Relaxed crystal structures

ScHfN2 (P-3m1), relaxed in r2SCAN:
{"group": "P-3m1", "cell": {"a": 3.165, "c": 5.494}, "sites": [["Hf", "1a", 0, 0, 0], ["Sc", "1b", 0, 0, 0.5], ["N", "2d", "1/3", "2/3", 0.2421]]}

CaHf2N3 (Fddd), relaxed in r2SCAN:
{"group": "Fddd", "origin": 1, "cell": {"a": 6.56, "b": 9.243, "c": 19.522}, "sites": [["Hf", "16g", 0, 0, 0.0837], ["Hf", "16g", 0, 0, 0.2505], ["Ca", "16g", 0, 0, 0.4167], ["N", "16e", 0.2291, 0, 0], ["N", "32h", 0.2384, 0.0101, 0.1708]]}

CaHf2N3 (Immm), relaxed in r2SCAN:
{"group": "Immm", "cell": {"a": 3.239, "b": 9.858, "c": 4.621}, "sites": [["Ca", "2a", 0, 0, 0], ["Hf", "4g", 0, 0.3347, 0], ["N", "2c", 0, 0, 0.5], ["N", "4h", 0, 0.3173, 0.5]]}

TmHfN2 (R-3m), relaxed in r2SCAN:
{"group": "R-3m", "cell": {"a": 3.266, "c": 16.155}, "sites": [["Hf", "3a", 0, 0, 0], ["Tm", "3b", 0, 0, 0.5], ["N", "6c", 0, 0, 0.2556]]}

TmHfN2 (R-3m), relaxed in PBEsol:
{"group": "R-3m", "cell": {"a": 3.247, "c": 16.068}, "sites": [["Hf", "3a", 0, 0, 0], ["Tm", "3b", 0, 0, 0.5], ["N", "6c", 0, 0, 0.2555]]}

LuHfN2 (R-3m), relaxed in PBEsol:
{"group": "R-3m", "cell": {"a": 3.235, "c": 15.956}, "sites": [["Hf", "3a", 0, 0, 0], ["Lu", "3b", 0, 0, 0.5], ["N", "6c", 0, 0, 0.2546]]}

TmHfN2 (Fd-3m), relaxed in r2SCAN:
{"group": "Fd-3m", "origin": 2, "cell": {"a": 9.267}, "sites": [["Hf", "16c", 0, 0, 0], ["Tm", "16d", 0.5, 0.5, 0.5], ["N", "32e", 0.2444, 0.2444, 0.2444]]}

TmHfN2 (P63/mmc), relaxed in r2SCAN:
{"group": "P6_3/mmc", "cell": {"a": 3.237, "c": 10.996}, "sites": [["Tm", "2a", 0, 0, 0], ["Hf", "2d", "1/3", "2/3", 0.75], ["N", "4f", "1/3", "2/3", 0.1279]]}

TmHfN2 (I41/amd), relaxed in r2SCAN:
{"group": "I4_1/amd", "origin": 1, "cell": {"a": 4.636, "c": 9.263}, "sites": [["Hf", "4a", 0, 0, 0], ["Tm", "4b", 0, 0, 0.5], ["N", "8e", 0, 0, 0.2439]]}
